Relaxed structures from a DFT study of these cases:
- dicarbonyl(methylcyclopentadienyl)(nitrosyl)molybdenum adsorbed on a full inhibitor layer of bis(dimethylamino)dimethylsilane (bound by SiMe2(NMe2)2 + H* → SiC4H12N* + C2H7N; 1.8 per nm²) on amorphous Al2O3 with 7.2 OH per nm²
- the reaction [C4H12NSi]* + Mo(MeCp)(CO)2(NO) → [C4H12NSi]Mo(MeCp)(CO)(NO)* + CO (Mo(MeCp)(CO)2(NO) = dicarbonyl(methylcyclopentadienyl)(nitrosyl)molybdenum) at a full inhibitor layer of bis(dimethylamino)dimethylsilane (bound by SiMe2(NMe2)2 + H* → SiC4H12N* + C2H7N; 1.8 per nm²) on amorphous Al2O3 with 7.2 OH per nm²
- the reaction Mo(MeCp)(CO)2(NO) → Mo(MeCp)(CO)(NO)* + CO (Mo(MeCp)(CO)2(NO) = dicarbonyl(methylcyclopentadienyl)(nitrosyl)molybdenum) at a full inhibitor layer of bis(dimethylamino)dimethylsilane (bound by SiMe2(NMe2)2 + H* → SiC4H12N* + C2H7N; 1.8 per nm²) on amorphous Al2O3 with 7.2 OH per nm²
- the reaction O-H* + Mo(MeCp)(CO)2(NO) → O-Mo(CO)2(NO)* + MeCpH (Mo(MeCp)(CO)2(NO) = dicarbonyl(methylcyclopentadienyl)(nitrosyl)molybdenum) at a full inhibitor layer of bis(dimethylamino)dimethylsilane (bound by SiMe2(NMe2)2 + H* → SiC4H12N* + C2H7N; 1.8 per nm²) on amorphous Al2O3 with 7.2 OH per nm²
- dicarbonyl(methylcyclopentadienyl)(nitrosyl)molybdenum adsorbed on a full inhibitor layer of bis(dimethylamino)dimethylsilane (bound by SiMe2(NMe2)2 + H* → SiC4H12N* + C2H7N; 1.8 per nm²), less one molecule per cell, on amorphous Al2O3 with 7.2 OH per nm²
- the reaction Mo(MeCp)(CO)2(NO) → Mo(MeCp)(CO)(NO)* + CO (Mo(MeCp)(CO)2(NO) = dicarbonyl(methylcyclopentadienyl)(nitrosyl)molybdenum) at a full inhibitor layer of bis(dimethylamino)dimethylsilane (bound by SiMe2(NMe2)2 + H* → SiC4H12N* + C2H7N; 1.8 per nm²), less one molecule per cell, on amorphous Al2O3 with 7.2 OH per nm²
- the reaction O-H* + Mo(MeCp)(CO)2(NO) → O-Mo(CO)2(NO)* + MeCpH (Mo(MeCp)(CO)2(NO) = dicarbonyl(methylcyclopentadienyl)(nitrosyl)molybdenum) at a full inhibitor layer of bis(dimethylamino)dimethylsilane (bound by SiMe2(NMe2)2 + H* → SiC4H12N* + C2H7N; 1.8 per nm²), less one molecule per cell, on amorphous Al2O3 with 7.2 OH per nm²
- the reaction [C4H12NSi]* + Mo(MeCp)(CO)2(NO) → [C4H12NSi]Mo(MeCp)(CO)(NO)* + CO (Mo(MeCp)(CO)2(NO) = dicarbonyl(methylcyclopentadienyl)(nitrosyl)molybdenum) at a full inhibitor layer of bis(dimethylamino)dimethylsilane (bound by SiMe2(NMe2)2 + H* → SiC4H12N* + C2H7N; 1.8 per nm²), less one molecule per cell, on amorphous Al2O3 with 7.2 OH per nm²

They can include metastable forms and reference structures, such as a clean host or a free molecule. Learned potentials proposed many of the starting structures, and made any amorphous part.

A slab (Al36C16H43MoN3O64Si2), relaxed in r2SCAN+rVV10 with the first 52 atoms held:
165
Lattice="10.3634 0 0 -0.0736 10.699 0 0 0 32.5" pbc="T T F"
H 0.559 4.656 6
H 9.607 0.713 6.199
H 5.632 10.403 6.731
O 0.467 5.129 6.829
O 9.748 10.666 6.761
H 9.216 6.821 7.071
O 5.081 10.394 7.52
H 5.85 3.325 7.611
H 1.074 0.032 7.696
O 8.667 6.339 7.703
O 9.895 2.857 7.856
O 7.309 9.059 7.923
O 7.394 1.112 8.008
O 5.21 2.731 8.013
O 2.407 3.369 8.13
Al 9.449 4.684 8.081
Al 1.776 5.05 8.104
O 2.843 6.349 8.106
Al 8.641 10.293 8.097
O 1.708 0.529 8.281
Al 1.059 2.227 8.485
Al 5.694 1.061 8.626
O 7.882 4.029 8.639
O 9.609 8.793 8.656
Al 8.473 2.212 8.85
Al 5.698 9.097 8.78
Al 8.071 7.672 8.858
O 3.776 9.044 9.201
Al 3.864 3.176 9.336
O 0.419 4.942 9.326
O 9.387 0.712 9.424
Al 3.141 7.388 9.432
O 4.031 1.361 9.509
O 6.329 7.542 9.528
Al 2.936 10.63 9.5
O 5.972 10.427 9.972
Al 6.879 4.149 10.114
O 0.801 2.328 10.245
O 5.134 4.168 10.174
Al 10.305 8.272 10.16
O 1.593 7.613 10.329
O 9.011 7.104 10.36
O 7.605 2.534 10.503
O 2.728 4.054 10.619
Al 0.226 0.58 10.739
O 4.096 6.629 10.674
Al 0.954 4.024 10.781
O 1.936 10.629 10.955
O 7.274 5.504 11.122
Al 5.875 6.843 11.183
O 9.971 9.604 11.252
Al 4.009 4.947 11.604
Al 5.893 10.11 11.629
Al 8.894 5.926 11.702
O 10.071 4.547 11.97
Al 8.008 1.808 12.092
Al 1.99 7.287 12.077
O 9.736 1.321 12.223
O 6.368 8.443 12.19
O 4.393 10.552 12.445
O 6.894 0.526 12.584
O 2.474 5.663 12.57
O 5.237 5.973 12.62
O 0.28 7.443 12.676
Al 2.563 10.41 12.704
O 4.452 3.613 12.814
Al 10.105 9.155 12.906
O 2.743 8.532 13.061
O 2.268 1.49 13.215
O 7.569 3.102 13.171
O 8.624 5.934 13.506
O 0.896 10.246 13.551
Al 0.4 1.236 13.745
Al 3.471 2.55 13.812
Al 5.977 3.36 13.782
Al 9.71 4.35 13.842
Al 7.067 8.527 13.865
O 8.814 8.624 13.947
Al 5.342 0.244 13.996
Al 2.257 5.437 14.3
Al 5.124 6.179 14.318
O 0.196 2.885 14.448
Al 9.945 7.055 14.443
O 5.049 1.916 14.463
O 0.551 5.523 14.562
O 2.601 3.761 14.826
O 6.493 7.163 14.797
O 6.572 9.991 14.794
O 3.768 10.079 14.786
O 9.37 0.854 14.949
H 1.671 3.38 14.95
O 6.003 4.738 14.923
O 3.493 6.598 14.893
Al 2.825 8.399 14.95
Al 7.631 5.646 15.077
O 0.984 8.031 15.183
O 8.587 4.15 15.319
H 3.469 10.522 15.605
Al 9.165 2.509 15.734
Al 7.988 10.658 15.687
O 8.851 6.75 15.935
O 2.302 1.067 16.048
H 0.871 8.191 16.13
H 8.552 7.606 16.318
O 7.572 1.538 16.477
O 2.947 8.656 16.693
O 8.38 9.353 16.77
N 1.95 1.672 17.048
H 4.904 2.822 16.969
H 4.633 1.105 17.143
H 1.029 5.429 17.061
H 6.538 4.421 17.239
O 9.781 2.7 17.376
H 3.517 4.454 17.529
H 8.983 9.527 17.495
C 5.058 1.976 17.64
H 4.536 6.367 17.729
H 0.679 9.102 17.749
Si 6.855 1.766 17.968
H 9.03 2.992 17.962
C 1.407 5.011 17.983
C 2.707 4.5 18.24
H 5.622 7.694 18.152
Si 3.295 8.447 18.25
Mo 1.296 2.709 18.32
C 6.893 4.498 18.268
H 7.621 5.316 18.328
H 10.241 7.605 18.314
C 4.68 7.2 18.418
H 4.479 2.136 18.55
C 0.555 8.425 18.604
N 7.496 3.236 18.695
H 7.02 10.113 18.69
H 4.863 10.304 18.817
H 6.031 4.765 18.892
H 3.253 0.125 18.971
C 7.346 0.386 19.113
N 1.842 7.943 19.054
C 3.868 9.991 19.12
C 0.655 4.859 19.186
H 8.429 0.406 19.282
H 9.98 5.133 19.31
H 4.788 6.793 19.426
H 0.051 9.013 19.385
C 2.75 4.042 19.592
C 0.969 1.317 19.653
H 6.849 0.472 20.081
C 7.761 3.256 20.134
H 3.603 3.631 20.113
C 1.471 4.287 20.18
H 3.905 9.784 20.196
H 8.4 2.423 20.424
H 8.279 4.183 20.394
O 8.094 7.205 20.352
O 0.886 0.565 20.542
C 1.865 7.653 20.473
H 6.838 3.219 20.731
H 1.07 6.948 20.737
H 2.812 7.185 20.75
C 7.404 7.922 20.882
H 1.73 8.556 21.088
C 1.107 4.03 21.603
H 0.029 3.921 21.726
H 1.586 3.126 21.982
H 1.429 4.867 22.229

A slab (Al36C15H43MoN3O63Si2), relaxed in r2SCAN+rVV10 with the first 52 atoms held:
163
Lattice="10.3634 0 0 -0.0736 10.699 0 0 0 32.5" pbc="T T F"
H 0.559 4.656 6
H 9.607 0.713 6.199
H 5.632 10.403 6.731
O 0.467 5.129 6.829
O 9.748 10.666 6.761
H 9.216 6.821 7.071
O 5.081 10.394 7.52
H 5.85 3.325 7.611
H 1.074 0.032 7.696
O 8.667 6.339 7.703
O 9.895 2.857 7.856
O 7.309 9.059 7.923
O 7.394 1.112 8.008
O 5.21 2.731 8.013
O 2.407 3.369 8.13
Al 9.449 4.684 8.081
Al 1.776 5.05 8.104
O 2.843 6.349 8.106
Al 8.641 10.293 8.097
O 1.708 0.529 8.281
Al 1.059 2.227 8.485
Al 5.694 1.061 8.626
O 7.882 4.029 8.639
O 9.609 8.793 8.656
Al 8.473 2.212 8.85
Al 5.698 9.097 8.78
Al 8.071 7.672 8.858
O 3.776 9.044 9.201
Al 3.864 3.176 9.336
O 0.419 4.942 9.326
O 9.387 0.712 9.424
Al 3.141 7.388 9.432
O 4.031 1.361 9.509
O 6.329 7.542 9.528
Al 2.936 10.63 9.5
O 5.972 10.427 9.972
Al 6.879 4.149 10.114
O 0.801 2.328 10.245
O 5.134 4.168 10.174
Al 10.305 8.272 10.16
O 1.593 7.613 10.329
O 9.011 7.104 10.36
O 7.605 2.534 10.503
O 2.728 4.054 10.619
Al 0.226 0.58 10.739
O 4.096 6.629 10.674
Al 0.954 4.024 10.781
O 1.936 10.629 10.955
O 7.274 5.504 11.122
Al 5.875 6.843 11.183
O 9.971 9.604 11.252
Al 4.009 4.947 11.604
Al 5.893 10.11 11.63
Al 8.894 5.926 11.701
O 10.07 4.547 11.969
Al 8.008 1.808 12.092
Al 1.99 7.287 12.077
O 9.735 1.321 12.223
O 6.367 8.444 12.191
O 4.393 10.551 12.448
O 6.894 0.527 12.584
O 2.474 5.663 12.568
O 5.237 5.972 12.619
O 0.28 7.443 12.674
Al 2.563 10.41 12.705
O 4.453 3.613 12.814
Al 10.105 9.155 12.906
O 2.743 8.531 13.062
O 2.269 1.488 13.218
O 7.569 3.104 13.17
O 8.624 5.934 13.505
O 0.896 10.246 13.552
Al 0.399 1.236 13.744
Al 3.471 2.549 13.813
Al 5.977 3.36 13.781
Al 9.709 4.349 13.841
Al 7.067 8.53 13.867
O 8.814 8.623 13.946
Al 5.341 0.244 13.999
Al 2.256 5.437 14.298
Al 5.124 6.179 14.317
O 0.196 2.885 14.447
Al 9.944 7.055 14.441
O 5.05 1.916 14.463
O 0.55 5.523 14.559
O 2.601 3.762 14.822
O 6.493 7.163 14.796
O 6.573 9.994 14.797
O 3.766 10.079 14.79
H 1.671 3.381 14.947
O 6.004 4.738 14.923
O 3.493 6.596 14.89
O 9.37 0.854 14.95
Al 2.825 8.395 14.95
Al 7.632 5.647 15.076
O 0.982 8.031 15.181
O 8.588 4.151 15.319
H 3.467 10.522 15.609
Al 9.168 2.51 15.735
Al 7.988 10.662 15.694
O 8.852 6.75 15.934
O 2.317 1.077 16.056
H 0.873 8.186 16.129
H 8.553 7.606 16.318
O 7.578 1.546 16.481
O 2.943 8.637 16.693
O 8.378 9.357 16.777
N 1.967 1.699 17.047
H 4.94 2.909 16.969
H 0.972 5.448 17.031
H 4.632 1.195 17.098
H 6.59 4.47 17.243
O 9.789 2.699 17.375
H 3.486 4.524 17.449
H 8.968 9.529 17.512
C 5.068 2.043 17.621
H 4.573 6.396 17.767
H 0.687 9.11 17.763
C 1.378 5.045 17.947
Si 6.857 1.796 17.965
H 9.044 3 17.962
C 2.693 4.561 18.178
H 5.637 7.741 18.184
Mo 1.311 2.749 18.307
C 6.921 4.528 18.281
Si 3.301 8.465 18.252
H 7.647 5.345 18.373
C 4.701 7.238 18.448
H 10.239 7.642 18.378
H 4.481 2.194 18.527
C 0.57 8.458 18.638
N 7.515 3.259 18.698
H 7.008 10.139 18.706
H 4.848 10.355 18.727
H 3.238 0.165 18.89
H 6.044 4.785 18.888
C 7.329 0.418 19.119
N 1.857 7.965 19.076
C 3.863 10.044 19.062
C 0.657 4.892 19.169
H 8.41 0.441 19.296
H 9.982 5.149 19.317
H 0.088 9.072 19.413
C 2.775 4.118 19.533
H 4.81 6.843 19.46
C 1.005 1.376 19.665
H 3.647 3.728 20.037
H 6.827 0.514 20.084
C 7.774 3.27 20.138
C 1.508 4.345 20.149
H 3.921 9.884 20.145
H 8.412 2.436 20.428
H 8.292 4.196 20.405
C 1.897 7.7 20.499
O 0.932 0.639 20.567
H 6.849 3.233 20.731
H 1.095 7.011 20.787
H 2.842 7.224 20.771
H 1.782 8.613 21.103
C 1.178 4.085 21.581
H 0.107 3.944 21.724
H 1.692 3.198 21.953
H 1.488 4.936 22.195

A slab (Al36C16H43MoN3O64Si2), relaxed in r2SCAN+rVV10 with the first 52 atoms held:
165
Lattice="10.3634 0 0 -0.0736 10.699 0 0 0 32.5" pbc="T T F"
H 0.559 4.656 6
H 9.607 0.713 6.199
H 5.632 10.403 6.731
O 0.467 5.129 6.829
O 9.748 10.666 6.761
H 9.216 6.821 7.071
O 5.081 10.394 7.52
H 5.85 3.325 7.611
H 1.074 0.032 7.696
O 8.667 6.339 7.703
O 9.895 2.857 7.856
O 7.309 9.059 7.923
O 7.394 1.112 8.008
O 5.21 2.731 8.013
O 2.407 3.369 8.13
Al 9.449 4.684 8.081
Al 1.776 5.05 8.104
O 2.843 6.349 8.106
Al 8.641 10.293 8.097
O 1.708 0.529 8.281
Al 1.059 2.227 8.485
Al 5.694 1.061 8.626
O 7.882 4.029 8.639
O 9.609 8.793 8.656
Al 8.473 2.212 8.85
Al 5.698 9.097 8.78
Al 8.071 7.672 8.858
O 3.776 9.044 9.201
Al 3.864 3.176 9.336
O 0.419 4.942 9.326
O 9.387 0.712 9.424
Al 3.141 7.388 9.432
O 4.031 1.361 9.509
O 6.329 7.542 9.528
Al 2.936 10.63 9.5
O 5.972 10.427 9.972
Al 6.879 4.149 10.114
O 0.801 2.328 10.245
O 5.134 4.168 10.174
Al 10.305 8.272 10.16
O 1.593 7.613 10.329
O 9.011 7.104 10.36
O 7.605 2.534 10.503
O 2.728 4.054 10.619
Al 0.226 0.58 10.739
O 4.096 6.629 10.674
Al 0.954 4.024 10.781
O 1.936 10.629 10.955
O 7.274 5.504 11.122
Al 5.875 6.843 11.183
O 9.971 9.604 11.252
Al 4.009 4.947 11.604
Al 5.889 10.114 11.637
Al 8.896 5.933 11.704
O 10.05 4.538 11.952
Al 8.017 1.815 12.086
Al 1.977 7.262 12.074
O 9.741 1.321 12.231
O 6.371 8.45 12.207
O 4.388 10.519 12.492
O 6.887 0.55 12.574
O 2.47 5.648 12.557
O 5.234 5.972 12.622
O 0.248 7.401 12.64
O 4.526 3.561 12.738
Al 2.547 10.395 12.692
Al 10.097 9.114 12.898
O 2.707 8.532 13.056
O 7.644 3.132 13.17
O 2.318 1.418 13.325
O 8.601 5.905 13.519
O 0.861 10.232 13.547
Al 0.39 1.212 13.746
Al 3.508 2.582 13.801
Al 6.017 3.342 13.754
Al 9.653 4.323 13.815
Al 7.063 8.519 13.892
O 8.81 8.596 13.947
Al 5.357 0.229 14.022
O 0.34 2.925 14.33
Al 2.26 5.357 14.295
Al 5.121 6.15 14.323
Al 9.937 7.016 14.438
O 5.089 1.907 14.453
O 0.539 5.498 14.532
H 1.264 3.257 14.633
O 2.685 3.756 14.776
O 6.48 7.151 14.821
O 6.637 10.024 14.805
O 6.031 4.713 14.908
O 3.481 6.576 14.863
Al 2.813 8.321 14.927
O 3.893 9.941 14.89
O 9.409 0.989 15.018
Al 7.631 5.615 15.101
O 0.943 8.047 15.128
O 8.634 4.111 15.352
Al 8.108 0.014 15.708
H 3.766 10.186 15.82
O 8.846 6.729 15.944
Al 9.142 2.542 16.039
H 0.762 8.426 15.998
H 8.558 7.587 16.321
O 2.219 0.645 16.617
O 7.608 1.546 16.583
O 2.857 8.496 16.687
O 8.495 9.393 16.748
H 4.625 1.238 16.837
H 2.582 4.2 16.878
H 4.852 2.96 16.972
H -0.022 4.888 17.378
C 4.987 2.015 17.504
O 9.993 2.77 17.49
H 6.284 4.505 17.479
N 1.873 1.255 17.568
H 1.062 6.265 17.58
H 8.922 9.596 17.581
C 2.065 4.384 17.81
H 4.182 6.002 17.768
H 7.975 4.897 17.859
C 0.843 5.251 17.943
H 0.185 8.086 17.91
Si 6.748 1.797 18.013
H 5.469 7.195 17.992
H 4.934 10.098 18.137
Si 3.305 8.282 18.208
H 0.832 9.708 18.228
C 7.027 4.527 18.279
H 4.35 2.018 18.387
C 4.495 6.859 18.366
H 6.901 10.101 18.635
Mo 1.163 2.378 18.734
C 0.664 8.716 18.67
C 4.161 9.798 18.842
N 7.171 3.215 18.873
H 3.465 10.629 18.944
H 6.681 5.251 19.025
C 7.166 0.36 19.114
C 2.615 4.183 19.073
N 1.867 8.081 19.184
H 8.231 0.403 19.34
H 3.64 3.921 19.293
C 0.616 5.279 19.424
H 4.636 6.522 19.396
H 8.911 5.821 19.515
H 10.297 8.849 19.473
H 4.639 9.642 19.811
C 0.135 1.038 19.899
H 9.04 3.404 19.86
H 6.617 0.384 20.056
C 7.977 3.216 20.07
C 1.654 4.665 20.058
C 9.829 5.936 20.087
C 2.465 1.901 20.204
H 10.019 7.006 20.164
H 7.9 2.265 20.594
C 2.076 8.292 20.609
O 10.195 0.362 20.78
H 7.627 4 20.752
H 2.986 7.776 20.927
H 2.181 9.351 20.89
O 3.166 1.592 21.066
H 1.776 4.583 21.131
H 9.672 5.553 21.095
H 1.249 7.876 21.195

A slab (Al36C10H35MoN3O64Si2), relaxed in r2SCAN+rVV10 with the first 52 atoms held:
151
Lattice="10.3634 0 0 -0.0736 10.699 0 0 0 32.5" pbc="T T F"
H 0.559 4.656 6
H 9.607 0.713 6.199
H 5.632 10.403 6.731
O 0.467 5.129 6.829
O 9.748 10.666 6.761
H 9.216 6.821 7.071
O 5.081 10.394 7.52
H 5.85 3.325 7.611
H 1.074 0.032 7.696
O 8.667 6.339 7.703
O 9.895 2.857 7.856
O 7.309 9.059 7.923
O 7.394 1.112 8.008
O 5.21 2.731 8.013
O 2.407 3.369 8.13
Al 9.449 4.684 8.081
Al 1.776 5.05 8.104
O 2.843 6.349 8.106
Al 8.641 10.293 8.097
O 1.708 0.529 8.281
Al 1.059 2.227 8.485
Al 5.694 1.061 8.626
O 7.882 4.029 8.639
O 9.609 8.793 8.656
Al 8.473 2.212 8.85
Al 5.698 9.097 8.78
Al 8.071 7.672 8.858
O 3.776 9.044 9.201
Al 3.864 3.176 9.336
O 0.419 4.942 9.326
O 9.387 0.712 9.424
Al 3.141 7.388 9.432
O 4.031 1.361 9.509
O 6.329 7.542 9.528
Al 2.936 10.63 9.5
O 5.972 10.427 9.972
Al 6.879 4.149 10.114
O 0.801 2.328 10.245
O 5.134 4.168 10.174
Al 10.305 8.272 10.16
O 1.593 7.613 10.329
O 9.011 7.104 10.36
O 7.605 2.534 10.503
O 2.728 4.054 10.619
Al 0.226 0.58 10.739
O 4.096 6.629 10.674
Al 0.954 4.024 10.781
O 1.936 10.629 10.955
O 7.274 5.504 11.122
Al 5.875 6.843 11.183
O 9.971 9.604 11.252
Al 4.009 4.947 11.604
Al 5.882 10.121 11.643
Al 8.89 5.935 11.7
O 10.047 4.543 11.945
Al 8.011 1.811 12.087
Al 1.99 7.264 12.087
O 9.739 1.321 12.21
O 6.37 8.457 12.207
O 4.384 10.529 12.51
O 6.888 0.548 12.575
O 2.474 5.642 12.566
O 5.238 5.964 12.613
O 0.268 7.417 12.663
Al 2.547 10.379 12.696
O 4.514 3.562 12.76
Al 10.086 9.116 12.894
O 2.727 8.526 13.079
O 7.637 3.117 13.185
O 2.303 1.409 13.331
O 8.607 5.914 13.51
O 0.867 10.214 13.541
Al 0.385 1.191 13.707
Al 3.49 2.577 13.812
Al 6.011 3.338 13.772
Al 9.657 4.353 13.796
Al 7.07 8.541 13.894
O 8.817 8.598 13.954
Al 5.334 0.222 14.057
O 0.291 2.906 14.316
Al 2.263 5.345 14.311
Al 5.138 6.155 14.313
O 5.07 1.907 14.486
O 0.54 5.497 14.518
Al 9.96 7.032 14.455
H 1.234 3.242 14.639
O 2.615 3.719 14.783
O 6.494 7.16 14.798
O 6.635 10.039 14.823
O 9.383 0.925 14.937
O 6.051 4.724 14.901
O 3.499 6.554 14.86
O 3.884 9.945 14.927
Al 2.847 8.315 14.969
Al 7.644 5.634 15.097
O 0.989 8.02 15.196
O 8.651 4.127 15.352
Al 8.107 0.006 15.751
Al 9.215 2.521 15.854
O 8.859 6.737 15.943
H 3.864 10.141 15.883
H 0.889 8.162 16.148
H 8.564 7.594 16.324
O 7.745 1.593 16.624
O 2.972 8.454 16.743
H 4.901 2.54 16.81
O 8.441 9.369 16.777
H 1.325 5.071 17.024
O 0.056 2.609 17.107
H 3.108 4.987 17.081
H 5.087 6.061 17.148
H 5.636 4.016 17.39
O 3.918 0.417 17.492
H 5.797 7.626 17.556
H 8.918 9.476 17.602
C 5.43 2.98 17.651
C 2.208 5.126 17.68
N 2.909 0.93 17.836
C 5.078 6.868 17.884
H 7.4 4.874 17.969
Si 6.982 2.06 18.069
Si 3.374 7.623 18.081
Mo 1.334 1.745 18.171
H 9.138 4.73 18.265
H 2.136 4.242 18.354
N 2.262 6.339 18.449
H 6.108 10.458 18.391
H 4.768 2.987 18.522
H 0.163 6.671 18.53
C 8.145 4.532 18.687
C 0.58 0.073 18.751
H 5.424 6.451 18.832
C 6.714 0.482 19.012
N 7.968 3.122 18.993
O -0.02 9.786 19.07
C 1.039 6.561 19.19
H 7.65 0.01 19.319
H 4.264 9.428 19.493
H 8.028 5.139 19.593
C 3.417 8.744 19.572
H 2.521 9.354 19.692
H 9.916 2.892 19.771
H 1.113 7.455 19.808
H 6.114 0.657 19.907
H 0.833 5.708 19.854
C 1.969 2.024 20.032
C 8.86 2.703 20.042
H 8.753 1.644 20.269
H 3.547 8.156 20.483
H 8.677 3.271 20.964
O 2.318 2.226 21.109

A slab (Al36C16H43MoN3O64Si2), relaxed in r2SCAN+rVV10 with the first 52 atoms held:
165
Lattice="10.3634 0 0 -0.0736 10.699 0 0 0 32.5" pbc="T T F"
H 0.559 4.656 6
H 9.607 0.713 6.199
H 5.632 10.403 6.731
O 0.467 5.129 6.829
O 9.748 10.666 6.761
H 9.216 6.821 7.071
O 5.081 10.394 7.52
H 5.85 3.325 7.611
H 1.074 0.032 7.696
O 8.667 6.339 7.703
O 9.895 2.857 7.856
O 7.309 9.059 7.923
O 7.394 1.112 8.008
O 5.21 2.731 8.013
O 2.407 3.369 8.13
Al 9.449 4.684 8.081
Al 1.776 5.05 8.104
O 2.843 6.349 8.106
Al 8.641 10.293 8.097
O 1.708 0.529 8.281
Al 1.059 2.227 8.485
Al 5.694 1.061 8.626
O 7.882 4.029 8.639
O 9.609 8.793 8.656
Al 8.473 2.212 8.85
Al 5.698 9.097 8.78
Al 8.071 7.672 8.858
O 3.776 9.044 9.201
Al 3.864 3.176 9.336
O 0.419 4.942 9.326
O 9.387 0.712 9.424
Al 3.141 7.388 9.432
O 4.031 1.361 9.509
O 6.329 7.542 9.528
Al 2.936 10.63 9.5
O 5.972 10.427 9.972
Al 6.879 4.149 10.114
O 0.801 2.328 10.245
O 5.134 4.168 10.174
Al 10.305 8.272 10.16
O 1.593 7.613 10.329
O 9.011 7.104 10.36
O 7.605 2.534 10.503
O 2.728 4.054 10.619
Al 0.226 0.58 10.739
O 4.096 6.629 10.674
Al 0.954 4.024 10.781
O 1.936 10.629 10.955
O 7.274 5.504 11.122
Al 5.875 6.843 11.183
O 9.971 9.604 11.252
Al 4.009 4.947 11.604
Al 5.884 10.122 11.644
Al 8.893 5.935 11.703
O 10.051 4.545 11.95
Al 8.015 1.816 12.086
Al 1.985 7.264 12.083
O 9.743 1.328 12.208
O 6.371 8.451 12.2
O 4.385 10.524 12.515
O 6.885 0.557 12.571
O 2.474 5.645 12.567
O 5.237 5.969 12.616
O 0.257 7.411 12.65
Al 2.546 10.39 12.686
O 4.519 3.562 12.765
Al 10.094 9.117 12.897
O 2.719 8.534 13.069
O 7.638 3.121 13.182
O 2.318 1.416 13.336
O 8.607 5.917 13.519
O 0.869 10.228 13.533
Al 0.395 1.208 13.709
Al 3.499 2.587 13.831
Al 6.016 3.331 13.779
Al 9.664 4.348 13.807
Al 7.064 8.513 13.883
O 8.815 8.608 13.961
Al 5.34 0.226 14.053
O 0.316 2.918 14.317
Al 2.268 5.352 14.313
Al 5.138 6.148 14.317
Al 9.949 7.028 14.446
O 5.074 1.906 14.501
O 0.546 5.508 14.528
H 1.25 3.25 14.641
O 2.64 3.74 14.802
O 6.493 7.15 14.819
O 6.631 10.012 14.787
O 9.397 0.935 14.925
O 6.049 4.718 14.902
O 3.499 6.576 14.852
Al 2.836 8.322 14.95
O 3.908 9.931 14.94
Al 7.643 5.615 15.114
O 0.963 8.056 15.155
O 8.654 4.118 15.348
Al 8.045 10.678 15.673
Al 9.163 2.502 15.901
H 3.938 10.026 15.907
O 8.864 6.733 15.951
H 0.744 8.453 16.007
H 8.561 7.584 16.335
O 7.667 1.528 16.532
O 2.964 8.494 16.728
O 8.461 9.385 16.762
H 2.834 5.38 16.992
H 4.604 0.936 17.069
H 4.881 4.499 17.105
H 1.18 5.971 17.193
O 10.21 2.549 17.269
H 0.496 3.251 17.34
H 5.563 10.252 17.516
H 8.766 9.61 17.642
H 4.2 2.991 17.721
C 2.16 5.901 17.675
C 5.32 0.561 17.804
H 7.206 5.139 17.802
H 0.904 9.72 17.751
C 4.895 3.798 17.949
Si 6.775 1.7 17.962
H 5.245 6.99 18.034
H 0.103 8.13 17.985
Si 2.896 7.574 18.065
N 6.235 3.299 18.181
H 9.619 6.107 18.488
C 0.616 8.954 18.485
C 7.159 4.341 18.565
H 2.061 5.283 18.568
H 8.169 3.95 18.685
H 4.807 0.488 18.764
H 4.523 4.325 18.836
C 4.597 7.435 18.797
H 5.012 8.417 19.032
H 2.81 10.306 18.987
H 8.954 1.544 19.12
N 1.791 8.451 19.218
H 10.283 9.411 19.195
C 7.944 1.173 19.313
H 7.986 0.079 19.364
H 6.863 4.825 19.504
C 9.651 6.09 19.568
H 4.648 6.809 19.688
C 2.471 9.639 19.789
H 0.309 4.158 20.006
H 8.539 7.954 20.166
H 7.626 1.523 20.296
C 10.173 5.046 20.366
H 3.317 9.329 20.398
H 1.773 10.181 20.427
C 9.071 7.058 20.453
Mo 1.057 6.983 20.85
C 5.056 2.637 21.018
N 2.615 6.142 21.095
O 3.554 5.423 21.27
O 5.762 3.29 21.604
C 9.941 5.371 21.734
C 9.248 6.61 21.79
C 1.377 8.251 22.294
H 10.234 4.781 22.589
H 8.671 8.354 22.898
C 8.721 7.272 23.019
H 7.712 6.91 23.232
O 1.478 8.923 23.237
H 9.348 7.057 23.884
